Relaxed point defects in Ba2BiTaO6 (R-3)

Each is one defect in a periodic cell, named by the atoms that it adds and removes. Nearby atoms may have rearranged, and its site needn't be the most stable one. Unless it was free, the lattice is the bulk crystal's, which may come from another functional.

One O vacancy (Ba12Bi6O35Ta6, charge +2), loosely relaxed in r2SCAN:
59
Lattice="0 3.5183 9.8126 0 10.5547 0 -9.1407 5.2774 0" pbc="T T T"
Bi -3.018 5.274 0.021
Bi -0.012 0.039 0.068
O -7.923 8.81 1.067
O -1.429 4.066 1.159
Ba -5.93 7.018 1.224
Ba -0.058 7.166 1.186
O -4.443 9.445 1.203
Ba -3.131 12.31 1.184
O -7.559 14.69 1.208
O -1.615 9.639 1.334
O -4.737 4.454 1.367
O -2.849 7.097 1.441
O -5.876 12.415 1.372
Ta -0.035 3.565 2.494
Ta -3.046 8.807 2.47
Ta -6.103 14.071 2.454
O -1.076 2.075 2.961
O -6.35 5.18 3.536
O -0.336 5.207 3.454
O -4.43 7.854 3.552
O -3.303 10.412 3.603
O -7.506 13.138 3.558
Ba -3.181 5.381 3.723
O -1.611 8.19 3.723
O -4.685 13.455 3.711
O -7.75 8.328 3.777
Ba -6.021 10.596 3.763
Ba -9.108 15.693 3.789
Bi -6.144 7.098 4.931
Bi -9.131 12.3 4.896
Bi -3.026 12.323 4.898
Ba -3.053 8.831 6.135
O -7.503 11.153 6.069
O -4.637 11.528 6.12
Ba -6.031 14.072 6.115
O -4.537 5.874 6.174
O -5.755 8.965 6.229
Ba 0 3.559 6.284
O -1.741 6.207 6.289
O -1.477 11.244 6.259
O -2.888 14.155 6.317
O -8.892 14.273 6.302
O -7.845 16.933 6.34
Ta -3.077 5.289 7.372
Ta -6.075 10.578 7.36
Ta -9.116 15.859 7.39
O -6.259 12.327 8.273
O -7.431 9.661 8.431
O -3.32 6.877 8.511
Ba -0.018 7.08 8.513
O -4.504 14.858 8.542
O -1.628 4.614 8.611
Ba -6.096 7.048 8.623
O -1.285 9.722 8.586
O -4.626 10.033 8.574
Ba -3.04 12.348 8.58
O -0.192 12.42 8.609
O -7.674 15.325 8.631
Bi -6.097 14.059 9.793

One O vacancy (Ba12Bi6O35Ta6, charge +1, atomic moments summing to 0.7 μB), loosely relaxed in r2SCAN:
59
Lattice="0 3.5183 9.8126 0 10.5547 0 -9.1407 5.2774 0" pbc="T T T"
Bi -9.114 5.472 0.177
O -1.399 3.834 1.05
Ba -5.965 7.066 1.234
Ba -0.009 7.203 1.166
O -7.815 9.23 1.16
O -4.434 9.404 1.194
Ba -3.131 12.282 1.226
O -4.787 4.501 1.33
O -7.596 14.7 1.258
O -2.739 7.171 1.391
O -1.638 9.78 1.409
O -5.891 12.46 1.37
Ta -0.062 3.577 2.469
Ta -3.029 8.819 2.478
Ta -6.098 14.095 2.47
O -1.267 2.268 3.263
O -0.376 5.181 3.364
O -4.397 7.821 3.536
O -6.356 5.201 3.553
O -3.388 10.445 3.588
O -7.45 13.13 3.587
Ba -3.161 5.36 3.73
O -7.754 8.178 3.652
Ba -6.075 10.576 3.736
O -4.637 13.518 3.684
O -1.594 8.258 3.75
Ba -9.119 15.784 3.787
Bi -6.135 7.05 4.918
Bi -0.002 7.088 4.937
Bi -3.022 12.304 4.895
O -4.53 5.816 6.114
O -1.486 11.09 6.136
Ba -6.053 14.072 6.135
Ba -3.07 8.811 6.154
O -7.541 11.111 6.158
O -4.719 11.512 6.156
O -8.834 14.16 6.202
O -1.76 6.301 6.285
Ba -9.113 8.79 6.311
O -5.829 8.925 6.299
O -2.734 14.2 6.314
O -7.85 16.83 6.254
Ta -3.064 5.308 7.381
Ta -6.047 10.578 7.373
Ta -0.016 10.553 7.379
O -1.317 9.481 8.434
O -6.222 12.291 8.364
O -3.449 6.953 8.453
O -0.296 12.113 8.499
Ba -9.096 12.356 8.518
O -4.424 14.85 8.502
O -1.612 4.768 8.634
Ba -6.158 7.063 8.638
O -7.353 9.69 8.566
O -4.542 10.009 8.57
Ba -3.022 12.368 8.612
O -7.671 15.213 8.561
Bi -3.023 8.757 9.803
Bi -6.088 14.056 9.804

One Ba vacancy (Ba11Bi6O36Ta6, charge -2), loosely relaxed in r2SCAN:
59
Lattice="0 3.5183 9.8126 0 10.5547 0 -9.1407 5.2774 0" pbc="T T T"
Bi -0.012 10.522 0.045
Bi -6.141 10.592 0.02
Ba -6.09 6.954 1.215
Ba -0.052 7.097 1.226
O -8.813 7.454 1.156
O -1.971 9.743 1.173
Ba -3.002 12.358 1.227
O -7.412 14.556 1.157
O -1.539 4.212 1.288
O -4.677 4.404 1.268
O -2.931 7.104 1.322
O -4.723 9.247 1.33
O -7.867 10.036 1.362
O -5.669 12.343 1.357
Ta -3.112 8.785 2.432
Ta -9.126 8.852 2.445
Ta -6.041 14.026 2.433
O -6.048 5.073 3.542
O -1.336 2.717 3.569
O -0.243 5.293 3.572
O -4.452 7.756 3.625
O -1.715 8.043 3.59
O -7.623 8.333 3.603
O -3.408 10.354 3.572
O -7.263 13.015 3.582
O -4.465 13.375 3.611
Ba -3.053 5.28 3.659
Ba -6.103 10.561 3.668
Bi -0.006 7.098 4.847
Bi -6.19 7.008 4.864
Bi -2.958 12.256 4.861
Ba -3.086 8.745 6.035
Ba -0.032 3.538 6.121
O -7.659 11.071 6.096
Ba -6.05 14.049 6.06
O -4.55 5.864 6.206
O -1.721 6.243 6.159
O -5.799 8.908 6.179
O -4.854 11.582 6.177
O -2.831 14.171 6.191
O -7.882 16.998 6.444
O -1.62 11.052 6.482
O -8.75 14.187 6.49
Ta -3.029 5.248 7.335
Ta -6.144 10.555 7.314
Ta -9.115 15.839 7.412
O -3.184 6.868 8.443
O -7.459 9.483 8.42
O -6.485 12.165 8.399
O -1.46 4.631 8.462
O -4.691 10.008 8.522
O -4.244 14.818 8.518
Ba -0.039 7.036 8.572
Ba -6.041 7.07 8.565
Ba -3.079 12.302 8.589
O -0.345 12.26 8.629
O -1.105 9.559 8.743
O -7.566 15.459 8.686
Bi -3.007 8.813 9.797

One Bi vacancy (Ba12Bi5O36Ta6, charge -3), relaxed in r2SCAN:
59
Lattice="0 3.5183 9.8126 0 10.5547 0 -9.1407 5.2774 0" pbc="T T T"
Bi -3.032 5.29 0.012
Ba -6.283 6.919 1.136
Ba -0.019 7.195 1.139
Ba -2.851 12.232 1.124
O -7.98 9.937 1.222
O -1.627 4.072 1.309
O -4.817 4.614 1.346
O -8.923 7.282 1.307
O -4.671 9.165 1.338
O -1.891 9.756 1.324
O -7.525 14.576 1.349
O -2.726 7.093 1.388
O -5.653 12.452 1.366
Ta -9.137 8.825 2.452
Ta -3.09 8.772 2.454
Ta -6.049 14.053 2.453
Ba -9.137 15.843 3.297
O -0.315 5.204 3.549
O -7.552 8.312 3.496
O -1.22 2.478 3.598
O -6.399 5.147 3.596
O -1.503 8.294 3.63
O -3.412 10.385 3.577
O -7.284 13.005 3.637
Ba -3.016 5.277 3.692
O -4.26 7.684 3.72
Ba -6.102 10.556 3.709
O -4.498 13.581 3.695
Bi -6.098 7.011 4.897
Bi 0 7.036 4.908
Bi -3.044 12.34 4.92
O -4.64 5.77 6.119
Ba -3.039 8.794 6.106
O -4.885 11.666 6.096
Ba -6.126 14.073 6.124
O -1.854 6.347 6.181
O -5.73 8.966 6.239
O -7.639 11.055 6.187
O -2.741 14.206 6.22
O -7.922 16.87 6.216
O -1.592 11.038 6.322
O -8.828 14.145 6.269
Ba -0.004 3.507 6.52
Ta -3.091 5.3 7.364
Ta -0.006 10.526 7.364
Ta -6.052 10.579 7.364
O -6.416 12.258 8.428
O -1.617 4.774 8.47
O -3.489 6.901 8.451
O -7.251 9.595 8.494
O -4.47 10.187 8.478
O -0.218 12.068 8.509
O -4.325 14.738 8.467
O -7.515 15.278 8.505
O -1.161 9.413 8.595
Ba -6.294 7.119 8.693
Ba -9.123 12.153 8.676
Ba -2.857 12.433 8.682
Bi -6.109 14.063 9.804

One interstitial O atom (Ba12Bi6O37Ta6, charge -2), loosely relaxed in r2SCAN:
61
Lattice="0 3.5183 9.8126 0 10.5547 0 -9.1407 5.2774 0" pbc="T T T"
Bi -6.082 10.577 0.031
Bi -9.129 15.739 0.002
O -1.401 4.096 1.164
Ba -5.977 6.976 1.238
O -1.837 9.795 1.236
Ba -3.058 12.42 1.166
O -4.891 4.471 1.283
O -4.592 9.352 1.272
O -7.683 14.518 1.286
O -8.786 7.181 1.442
O -7.784 9.794 1.427
O -5.814 12.382 1.441
O -2.938 7.071 1.54
Ba -9.117 12.259 1.458
Ta -3.07 8.788 2.445
Ta -0.006 3.538 2.49
Ta -6.098 14.089 2.458
O -6.471 5.177 3.502
O -3.336 10.481 3.528
O -1.386 2.563 3.554
O -0.344 5.197 3.559
Ba -3.078 5.326 3.637
O -1.512 8.299 3.619
O -4.365 7.915 3.678
Ba -6.126 10.524 3.699
Ba -0.05 10.602 3.746
O -7.379 13.005 3.677
O -4.614 13.613 3.685
O -7.738 8.298 3.788
Bi -3.118 12.329 4.912
Bi -6.228 6.981 4.969
Bi -0.016 7.148 5.033
O -1.975 6.215 6.034
Ba -3.175 8.786 6.009
O -4.975 11.514 6.034
O -8.718 14.407 6.008
Ba -0.076 3.515 6.112
O -4.69 5.773 6.212
Ba -6.114 14.078 6.151
O -7.92 16.823 6.165
O -5.956 8.863 6.346
O -1.607 11.138 6.264
O -7.725 11.101 6.374
O -2.897 14.126 6.352
Ta -3.094 5.333 7.357
Ta -6.076 10.54 7.384
Ta -0.171 10.471 7.482
O -1.267 8.725 7.784
O -9.076 17.763 8.204
O -3.437 6.913 8.436
O -4.418 10.073 8.369
O -1.552 4.782 8.507
O -6.215 12.222 8.46
Ba -6.173 7.004 8.594
Ba -3.088 12.466 8.575
O -4.37 14.899 8.601
O -7.751 15.211 8.555
O -7.208 9.629 8.746
Ba -8.956 12.146 8.738
O -1.332 10.667 9.132
Bi -2.718 8.947 9.525

One interstitial O atom (Ba12Bi6O37Ta6, charge -1, atomic moments summing to 0.9 μB), loosely relaxed in r2SCAN:
61
Lattice="0 3.5183 9.8126 0 10.5547 0 -9.1407 5.2774 0" pbc="T T T"
Bi -6.108 10.58 0.022
Bi -9.126 15.764 0.003
O -1.407 4.129 1.188
Ba -5.989 6.981 1.231
Ba -3.069 12.436 1.164
O -4.871 4.466 1.281
O -4.599 9.359 1.299
O -1.847 9.821 1.304
O -7.69 14.588 1.309
O -8.896 7.117 1.375
O -7.781 9.718 1.385
Ba -9.083 12.262 1.44
O -5.871 12.404 1.412
O -2.967 7.072 1.546
Ta -3.078 8.796 2.442
Ta -0.01 3.518 2.468
Ta -6.088 14.102 2.462
O -6.445 5.185 3.519
O -1.38 2.573 3.56
O -0.261 5.17 3.565
Ba -3.047 5.31 3.632
O -1.537 8.258 3.632
O -3.367 10.411 3.606
O -4.428 7.856 3.69
O -7.723 8.216 3.72
Ba -6.143 10.528 3.699
Ba -0.053 10.599 3.718
O -7.389 13.017 3.659
O -4.622 13.593 3.676
Bi -6.17 7.012 4.933
Bi -3.109 12.312 4.921
Bi -0.003 7.164 5.013
Ba -3.174 8.782 6.014
O -8.693 14.442 5.972
Ba -0.089 3.563 6.068
O -1.902 6.181 6.064
O -4.957 11.515 6.074
Ba -6.075 14.091 6.144
O -4.635 5.847 6.215
O -5.982 8.87 6.319
O -7.717 11.119 6.346
O -1.616 11.16 6.284
O -2.921 14.125 6.349
O -7.951 16.836 6.295
Ta -3.074 5.329 7.364
Ta -6.096 10.543 7.376
Ta -0.169 10.471 7.479
O -1.275 8.769 7.79
O -8.912 17.753 8.129
O -4.48 10.017 8.403
O -1.536 4.716 8.509
O -3.355 6.893 8.489
O -6.221 12.213 8.457
Ba -6.127 7.012 8.617
Ba -3.154 12.463 8.567
O -4.388 14.921 8.577
O -7.786 15.154 8.588
O -7.287 9.646 8.738
Ba -8.984 12.148 8.706
O -1.316 10.762 9.121
Bi -2.723 8.974 9.545

One interstitial Ba atom (Ba13Bi6O36Ta6, charge +2), loosely relaxed in r2SCAN:
61
Lattice="0 3.5183 9.8126 0 10.5547 0 -9.1407 5.2774 0" pbc="T T T"
Bi -2.98 5.09 0.14
Bi -9.059 5.315 0.062
O -4.148 9.016 1.051
Ba -3.076 12.142 1.062
O -4.786 4.479 1.196
Ba -6.037 7.032 1.179
O -1.638 3.906 1.288
O -8.828 7.123 1.252
O -7.891 9.702 1.307
O -5.991 12.465 1.287
Ba -8.736 12.173 1.422
O -7.524 14.85 1.4
O -1.548 9.837 1.653
O -2.237 7.146 2.104
Ta -6.033 14.077 2.438
Ta -0.048 3.44 2.456
Ta -2.981 8.855 2.723
O -3.742 10.683 3.217
O -1.35 2.285 3.503
O -4.405 13.463 3.456
O -0.305 4.971 3.605
O -6.049 5.122 3.614
O -7.764 8.073 3.615
Ba -8.956 15.855 3.644
Ba -3.127 5.286 3.736
O -4.424 7.965 3.687
Ba -6.329 10.498 3.747
O -7.305 13.165 3.65
O -1.781 8.922 4.241
Bi -3.125 12.176 4.561
Bi -6.102 7.072 4.924
Bi -0.168 7.134 4.969
O -5.216 11.55 5.887
O -2.897 3.948 6.044
Ba -6.294 14.231 5.986
Ba -0.112 3.409 6.107
O -6.112 8.941 6.231
O -7.957 11.128 6.238
O -7.871 16.658 6.179
O -4.546 6.185 6.291
O -1.763 6.516 6.322
O -8.897 14.088 6.319
Ba -3.197 8.868 6.385
O -1.548 11.269 6.785
Ta -3.041 5.401 7.32
Ta -6.273 10.56 7.298
Ta -9.06 15.741 7.453
Ba -3.855 12.717 7.59
O -4.634 10.192 8.323
O -6.395 12.321 8.291
O -4.447 15.055 8.446
O -1.639 4.607 8.455
O -7.408 15.026 8.493
Ba -6.118 6.969 8.607
O -3.218 7.014 8.613
O -7.394 9.65 8.621
Ba -9.116 12.259 8.603
O -8.836 17.216 8.749
O -1.023 9.402 8.767
Ba -2.088 11.607 9.614
Bi -6.064 13.997 9.809

One interstitial Ta atom (Ba12Bi6O36Ta7, charge +5), loosely relaxed in r2SCAN:
61
Lattice="0 3.5183 9.8126 0 10.5547 0 -9.1407 5.2774 0" pbc="T T T"
Ba -6.895 7.002 0.688
O -2.088 9.612 1
O -7.968 9.605 1.079
Ba -9.032 12.191 1.155
Ba -3.025 12.361 1.174
O -4.677 4.929 1.322
O -5.841 12.689 1.271
O -0.217 1.812 1.376
O -1.633 4.161 1.386
O -7.453 14.936 1.396
O -4.782 8.302 1.497
O -2.625 6.846 1.871
Ta -4.482 6.639 2.315
Ta -0.03 3.496 2.434
Ta -6.035 14.128 2.465
Ta -2.889 8.967 2.561
O -3.727 10.51 3.139
O -5.835 5.6 3.366
O -7.619 8.07 3.441
O -9.137 10.459 3.491
Ba -6.326 10.571 3.649
O -4.467 13.604 3.588
O -1.494 8.866 3.736
O -7.278 13.42 3.719
Ba -8.87 16.057 3.731
O -1.261 2.663 3.776
O -3.991 7.595 3.912
Ba -2.626 4.954 4.008
Bi -3.113 12.262 4.852
Bi -9.118 12.415 4.905
Bi -6.118 7.113 5.108
O -5.84 9.151 5.926
O -7.654 11.325 6.049
Ba -0.02 3.549 6.139
O -1.699 6.164 6.247
Ba -3.024 8.72 6.224
O -4.835 11.682 6.164
Ba -6.055 14.083 6.187
O -2.928 14.091 6.232
O -1.499 11.081 6.329
O -8.818 14.142 6.3
O -7.821 16.831 6.288
O -4.563 5.947 6.365
Ta -6.108 10.588 7.225
Ta -3.081 5.19 7.4
Ta -9.129 15.769 7.359
O -7.554 9.568 8.206
Ba -0.047 6.941 8.436
O -4.726 9.903 8.365
O -6.368 12.249 8.41
Ba -3.148 12.223 8.414
O -1.545 4.481 8.452
O -3.144 6.82 8.604
O -1.07 9.411 8.597
O -0.203 12.011 8.63
O -4.333 14.775 8.555
O -7.44 15.178 8.589
Ba -6.111 7.035 8.67
Bi -2.851 8.697 9.721
Bi -0.212 13.9 9.737
Bi -6.118 13.992 9.754

One interstitial Ta atom (Ba12Bi6O36Ta7, charge +4, atomic moments summing to 0.8 μB), loosely relaxed in r2SCAN:
61
Lattice="0 3.5183 9.8126 0 10.5547 0 -9.1407 5.2774 0" pbc="T T T"
Ba -6.87 7.15 0.665
O -2.051 9.663 0.999
O -7.994 9.626 1.059
Ba -9.068 12.211 1.183
Ba -3.027 12.372 1.193
O -4.69 4.815 1.32
O -5.865 12.653 1.269
O -0.222 1.809 1.39
O -1.636 4.158 1.393
O -7.479 14.912 1.443
O -4.687 8.356 1.496
O -2.665 6.846 1.762
Ta -4.57 6.523 2.318
Ta -0.036 3.503 2.435
Ta -2.945 8.914 2.49
Ta -6.049 14.094 2.477
O -3.658 10.506 3.176
O -5.848 5.474 3.444
O -7.602 8.067 3.408
O -9.109 10.47 3.484
Ba -6.273 10.533 3.635
O -4.457 13.568 3.577
O -1.503 8.709 3.674
O -7.272 13.352 3.741
Ba -8.94 16.027 3.716
O -1.241 2.69 3.796
O -4.08 7.609 3.897
Ba -2.608 5.026 4.002
Bi -3.114 12.278 4.854
Bi -9.088 12.42 4.899
Bi -6.115 7.113 5.09
O -5.82 9.133 5.944
O -7.645 11.282 6.052
O -4.843 11.679 6.13
Ba -0.022 3.56 6.159
Ba -3.033 8.718 6.169
Ba -6.042 14.107 6.177
O -2.955 14.117 6.24
O -1.719 6.183 6.268
O -1.522 11.045 6.348
O -8.808 14.152 6.304
O -7.867 16.859 6.281
O -4.585 5.97 6.404
Ta -6.099 10.593 7.219
Ta -3.081 5.213 7.411
Ta -9.13 15.786 7.369
O -7.513 9.565 8.207
Ba -0.051 6.952 8.425
O -4.704 9.942 8.372
O -6.359 12.284 8.363
O -1.535 4.492 8.452
Ba -3.14 12.234 8.456
O -3.139 6.81 8.622
O -1.041 9.41 8.631
O -0.224 12.025 8.634
O -4.32 14.777 8.587
O -7.416 15.229 8.57
Ba -6.087 7.087 8.672
Bi -2.845 8.72 9.733
Bi -0.174 13.93 9.751
Bi -6.118 14.036 9.752

One interstitial Bi atom (Ba12Bi7O36Ta6, charge +5), loosely relaxed in r2SCAN:
61
Lattice="0 3.5183 9.8126 0 10.5547 0 -9.1407 5.2774 0" pbc="T T T"
Ba -6.948 7.57 0.532
O -8.017 9.877 1.128
O -1.822 9.646 1.178
Ba -9.109 12.353 1.226
Ba -3.022 12.409 1.247
O -6.042 12.54 1.207
O -0.212 1.982 1.336
O -4.539 4.341 1.441
O -1.625 4.262 1.395
O -7.385 14.987 1.418
O -4.557 8.945 1.521
O -2.743 6.89 1.658
Bi -4.837 6.473 2.161
Ta -0.051 3.603 2.451
Ta -2.913 8.829 2.51
Ta -6.07 13.996 2.497
O -7.586 8.163 3.324
O -0.052 5.385 3.568
O -1.255 8.255 3.625
Ba -6.105 10.526 3.609
O -4.659 13.115 3.579
O -7.493 13.216 3.649
Ba -8.99 15.96 3.64
O -5.83 5.082 3.699
O -3.239 10.29 3.675
O -1.232 2.799 3.77
O -4.013 7.541 3.854
Ba -2.77 5.014 3.959
Bi -3.049 12.239 4.942
Bi -9.107 12.384 4.864
Bi -6.086 7.073 5.07
O -7.647 11.302 5.911
O -1.565 6.275 6.068
Ba -3.015 8.73 6.133
Ba -9.138 8.861 6.133
O -5.922 9.018 6.114
Ba -6.076 14.083 6.085
O -7.919 16.793 6.083
O -4.739 11.537 6.181
O -8.939 14.089 6.176
O -1.559 11.056 6.347
O -2.999 14.221 6.258
O -4.574 6.058 6.438
Ta -6.107 10.634 7.241
Ta -9.126 15.865 7.352
Ta -3.107 5.228 7.45
O -7.627 9.719 8.235
O -6.458 12.369 8.176
Ba -0.139 7.03 8.337
O -1.5 4.54 8.4
O -7.422 15.333 8.385
O -2.956 6.895 8.527
O -0.156 12.174 8.477
O -1.054 9.524 8.636
O -4.898 10.067 8.599
Ba -3.141 12.307 8.589
Ba -6.065 7.236 8.699
O -4.251 14.919 8.68
Bi -0.082 14.052 9.729
Bi -6.19 14.232 9.72
Bi -2.841 8.764 9.759

One interstitial Bi atom (Ba12Bi7O36Ta6, charge +3), loosely relaxed in r2SCAN:
61
Lattice="0 3.5183 9.8126 0 10.5547 0 -9.1407 5.2774 0" pbc="T T T"
Bi -3.01 5.111 0.082
Bi -2.018 8.083 0.068
O -3.99 8.92 0.84
Ba -3.035 12.207 1.014
Ba -6.083 7.013 1.129
O -1.571 3.989 1.245
O -8.894 7.101 1.203
O -5.943 12.521 1.213
O -4.742 4.548 1.314
O -7.784 9.582 1.35
Ba -8.634 12.048 1.422
O -7.488 14.909 1.383
O -1.51 9.65 1.506
O -2.159 7.092 1.919
Ta -0.047 3.396 2.436
Ta -6.043 14.079 2.431
Ta -3.104 8.869 2.71
O -3.767 10.636 3.11
O -1.423 2.264 3.398
O -4.526 7.84 3.4
O -4.426 13.436 3.462
O -0.268 4.946 3.611
O -7.314 13.098 3.602
Ba -8.984 15.815 3.636
O -6.141 5.049 3.717
Ba -3.12 5.244 3.67
O -7.858 7.946 3.663
Ba -6.365 10.467 3.773
O -1.883 8.819 4.144
Bi -3.145 12.177 4.553
Bi -6.125 7.018 4.931
Bi -0.132 7.08 4.944
O -5.137 11.558 5.898
O -2.921 3.881 5.988
Ba -6.26 14.124 6.017
Ba -0.098 3.428 6.078
O -6.053 8.995 6.083
O -4.44 6.255 6.206
O -7.894 11.198 6.183
O -8.935 14.16 6.263
O -1.683 6.433 6.351
Ba -3.128 8.817 6.423
O -7.746 16.754 6.419
O -1.425 11.339 6.613
Ta -3.045 5.346 7.271
Ta -6.22 10.534 7.259
Ta -9.093 15.738 7.447
Ba -3.684 12.63 7.679
O -4.663 10.056 8.307
O -6.338 12.257 8.325
O -4.523 15.018 8.324
O -1.695 4.526 8.447
O -7.444 9.578 8.457
Ba -6.109 6.948 8.607
O -3.235 6.938 8.622
Ba -9.101 12.279 8.59
O -7.491 14.918 8.556
O -1.166 9.438 8.679
O -9.013 17.083 8.981
Bi -9.046 8.814 9.8
Bi -6.017 13.976 9.761

O in place of one Ba atom (Ba11Bi6O37Ta6, charge -2), loosely relaxed in r2SCAN:
60
Lattice="0 3.5183 9.8126 0 10.5547 0 -9.1407 5.2774 0" pbc="T T T"
Bi -2.978 5.345 0.021
Bi -0.13 10.498 0.088
O -2.182 9.937 0.967
Ba -6.182 6.961 1.232
O -8.928 7.426 1.175
O -4.707 9.196 1.242
Ba -9.106 12.307 1.189
Ba -3.014 12.454 1.208
O -7.391 14.561 1.202
O -1.517 4.286 1.294
O -4.656 4.426 1.298
O -7.818 9.937 1.338
O -2.747 7.141 1.392
O -5.68 12.344 1.383
Ta -3.128 8.839 2.352
Ta -9.13 8.857 2.457
Ta -6.032 14.033 2.455
O -1.128 8.748 3.052
O -4.581 7.802 3.483
O -3.422 10.366 3.548
O -1.366 2.778 3.582
O -6.024 5.072 3.577
O -0.176 5.314 3.564
O -7.653 8.294 3.611
O -4.403 13.397 3.602
Ba -3.041 5.288 3.658
Ba -6.091 10.528 3.657
O -7.165 13 3.667
O -2.04 7.936 3.91
Bi -6.163 7.028 4.844
Bi -2.954 12.253 4.825
Bi -9.038 12.39 4.889
Ba -0.029 3.547 6.144
O -7.676 11.134 6.074
Ba -5.97 14.09 6.057
O -4.443 5.988 6.17
O -1.616 6.254 6.248
Ba -3.136 8.799 6.187
O -5.844 8.957 6.157
O -4.842 11.579 6.162
O -2.836 14.211 6.188
O -1.579 11.043 6.451
O -8.656 14.189 6.483
O -7.859 17.025 6.483
Ta -2.993 5.297 7.331
Ta -6.153 10.578 7.327
Ta -9.091 15.835 7.398
O -7.48 9.551 8.407
O -6.46 12.225 8.355
O -4.305 14.886 8.447
O -1.46 4.606 8.479
O -3.15 6.888 8.516
O -4.71 10.023 8.513
Ba -3.096 12.353 8.515
Ba -0.021 7.019 8.583
Ba -6.068 7.106 8.592
O -0.372 12.227 8.648
O -1.118 9.506 8.674
O -7.567 15.472 8.719
Bi -6.105 14.123 9.808

O in place of one Ba atom (Ba11Bi6O37Ta6, charge -4), loosely relaxed in r2SCAN:
60
Lattice="0 3.5183 9.8126 0 10.5547 0 -9.1407 5.2774 0" pbc="T T T"
Bi -5.991 10.525 0.069
Bi -0.26 10.258 0.521
O -2.467 10.132 0.876
O -7.296 14.632 1.128
O -1.339 4.332 1.185
Ba -6.085 6.96 1.199
Ba -9.075 12.141 1.181
Ba -2.987 12.591 1.206
O -2.797 7.201 1.284
O -8.802 7.407 1.272
O -5.602 12.419 1.259
O -4.577 4.461 1.431
O -4.709 9.218 1.383
O -7.672 9.894 1.496
O -0.84 9.042 2.283
Ta -2.878 8.853 2.399
Ta -9.097 8.845 2.5
Ta -6.048 14.009 2.462
O -1.468 2.773 3.425
O -7.279 12.892 3.442
O -4.702 7.714 3.463
O -0.304 5.323 3.603
O -6.122 4.985 3.657
Ba -3.109 5.307 3.691
O -3.339 10.29 3.658
Ba -6.019 10.481 3.682
O -4.528 13.291 3.657
O -7.773 8.36 3.827
O -2.158 7.77 3.956
Bi -0.107 7.216 4.739
Bi -6.139 7.004 4.866
Bi -2.947 12.256 4.86
O -4.434 6.038 6.107
Ba -3.076 8.794 6.145
O -5.758 8.97 6.119
O -7.575 11.226 6.101
Ba -6.024 14.015 6.081
O -2.771 14.284 6.089
Ba -0.009 3.65 6.226
O -4.746 11.624 6.206
O -1.562 6.33 6.343
O -8.682 14.363 6.318
O -1.571 11.221 6.509
O -7.907 17.178 6.671
Ta -2.994 5.286 7.345
Ta -6.145 10.546 7.305
Ta -9.099 15.863 7.43
O -7.427 9.541 8.331
O -4.4 14.8 8.26
O -6.383 12.171 8.446
O -1.571 4.651 8.499
O -3.317 6.864 8.516
O -1.202 9.38 8.503
O -4.654 9.982 8.518
Ba -3.125 12.319 8.522
Ba -6.099 7.067 8.618
Ba -9.105 12.213 8.601
O -7.621 15.351 8.698
O -0.455 12.094 8.92
Bi -2.981 8.853 9.797

O in place of one Ba atom (Ba11Bi6O37Ta6, charge -3, atomic moments summing to 0.9 μB), loosely relaxed in r2SCAN:
60
Lattice="0 3.5183 9.8126 0 10.5547 0 -9.1407 5.2774 0" pbc="T T T"
Bi -2.986 5.325 0.015
Bi -6.04 10.57 0.038
Bi -0.146 10.475 0.159
O -2.204 9.983 0.963
O -7.325 14.578 1.127
O -1.439 4.293 1.231
Ba -6.099 7.005 1.203
O -8.854 7.434 1.192
Ba -9.09 12.271 1.162
Ba -3.006 12.459 1.234
O -2.801 7.157 1.334
O -4.644 9.276 1.253
O -4.587 4.411 1.362
O -7.752 9.936 1.429
O -5.645 12.361 1.355
Ta -2.974 8.812 2.458
Ta -9.12 8.857 2.466
Ta -6.046 14.031 2.45
O -0.992 8.954 2.682
O -4.669 7.831 3.414
O -1.419 2.772 3.509
O -6.066 5.071 3.568
O -0.248 5.312 3.576
O -3.412 10.345 3.612
O -7.248 12.993 3.561
Ba -3.076 5.259 3.66
O -7.716 8.314 3.72
Ba -6.074 10.533 3.661
O -4.492 13.353 3.672
O -2.214 7.75 4.027
Bi -6.154 7.04 4.831
Bi -0.052 7.175 4.803
Bi -2.951 12.245 4.859
O -4.411 5.955 6.141
O -5.811 8.954 6.149
O -7.622 11.188 6.065
Ba -6.017 14.041 6.052
Ba -0.02 3.603 6.157
Ba -3.115 8.802 6.203
O -4.799 11.584 6.215
O -2.782 14.215 6.184
O -1.543 6.234 6.331
O -8.691 14.24 6.421
O -1.587 11.097 6.465
O -7.874 17.079 6.508
Ta -2.988 5.277 7.34
Ta -6.173 10.568 7.316
Ta -9.088 15.854 7.4
O -7.508 9.535 8.354
O -6.446 12.188 8.415
O -4.313 14.838 8.414
O -3.21 6.863 8.513
O -4.738 9.978 8.549
O -1.487 4.612 8.551
Ba -0.002 7.008 8.568
Ba -6.076 7.092 8.576
O -1.145 9.486 8.627
Ba -3.106 12.325 8.562
O -0.392 12.211 8.712
O -7.585 15.448 8.691
